Relaxed surfaces of NbTlSe3 (Cmc21)

Miller indices refer to the conventional cell with roughly a = 3.6 Å, b = 14.2 Å, c = 10.0 Å. A slab's termination, or an adsorbate's site, needn't be the most stable one. Unless it was free, the lattice is the bulk crystal's, which may come from another functional.

A (001) slab (2 Nb, 6 Se and 2 Tl atoms), relaxed in r2SCAN+rVV10 with the first 5 atoms held:
10
Lattice="3.5933 0 0 1.7967 6.7795 0 0 0 23.1355" pbc="T T F"
Tl 1.797 3.241 10.288
Se 3.593 0.609 10.507
Se 3.593 4.996 12.628
Se 1.797 1.736 13.404
Nb 1.797 6.673 13.445
Se 1.797 1.732 7.338
Se 3.593 5.083 7.918
Nb 3.593 0.121 8.213
Tl 3.593 3.709 15.343
Se 1.797 6.234 15.762

A (021) slab (6 Nb, 18 Se and 6 Tl atoms), relaxed in r2SCAN+rVV10 with the first 14 atoms held:
30
Lattice="3.5933 0 0 1.7967 12.479 0 0 0 31.9242" pbc="T T F"
Se 3.593 4.783 12.454
Tl 1.797 11.456 12.721
Se 1.797 1.739 13.082
Se 1.797 8.023 13.151
Nb 3.593 2.705 14.651
Se 3.593 10.445 15.466
Se 1.797 4.302 15.616
Tl 3.593 7.22 15.818
Se 3.593 1.046 16.323
Nb 1.797 10.67 17.319
Se 1.797 8.466 18.146
Tl 1.797 2.66 18.413
Se 3.593 5.422 18.774
Se 3.593 11.706 18.842
Se 1.797 10.871 7.362
Nb 3.593 11.513 9.008
Se 1.797 6.813 9.774
Se 3.593 0.681 9.955
Tl 1.797 3.685 10.218
Se 3.593 9.854 10.671
Nb 3.593 7.004 11.603
Nb 1.797 6.42 20.303
Se 3.593 1.593 21.267
Se 3.593 8.017 21.296
Tl 1.797 11.036 21.573
Se 1.797 4.709 21.954
Nb 1.797 1.73 23.163
Tl 3.593 6.201 23.793
Se 3.593 12 23.947
Se 3.593 2.83 24.596

A (023) slab (8 Nb, 24 Se and 8 Tl atoms), relaxed in r2SCAN+rVV10 with the first 22 atoms held:
40
Lattice="3.5933 0 0 1.7967 22.8783 0 0 0 30.5232" pbc="T T F"
Nb 3.593 6.986 11.989
Tl 1.797 3.247 12.404
Se 1.797 8.643 12.795
Se 1.797 14.994 12.809
Se 1.797 20.009 12.758
Se 3.593 11.896 13.599
Nb 3.593 21.628 13.638
Se 3.593 0.615 13.681
Se 3.593 5.486 13.804
Tl 3.593 17.434 13.819
Nb 1.797 13.013 15.093
Tl 3.593 9.274 15.508
Se 1.797 3.158 15.862
Se 3.593 14.67 15.9
Se 3.593 21.021 15.914
Nb 3.593 4.776 16.743
Se 1.797 17.923 16.704
Se 1.797 6.642 16.785
Tl 3.593 0.583 16.924
Se 1.797 11.513 16.908
Nb 3.593 19.04 18.198
Tl 1.797 15.3 18.613
Se 1.797 22.801 7.352
Nb 1.797 0.944 8.891
Tl 1.797 20.217 9.286
Se 3.593 14.251 9.432
Se 3.593 2.681 9.454
Se 1.797 6.026 10.44
Nb 1.797 15.623 10.546
Se 3.593 17.529 10.546
Se 3.593 22.313 10.698
Se 3.593 4.074 19
Se 3.593 9.166 18.98
Se 1.797 20.684 18.985
Tl 1.797 6.47 19.781
Nb 1.797 10.772 19.835
Se 3.593 12.664 19.847
Se 3.593 17.504 19.997
Se 1.797 10.138 22.141
Tl 3.593 12.441 22.754
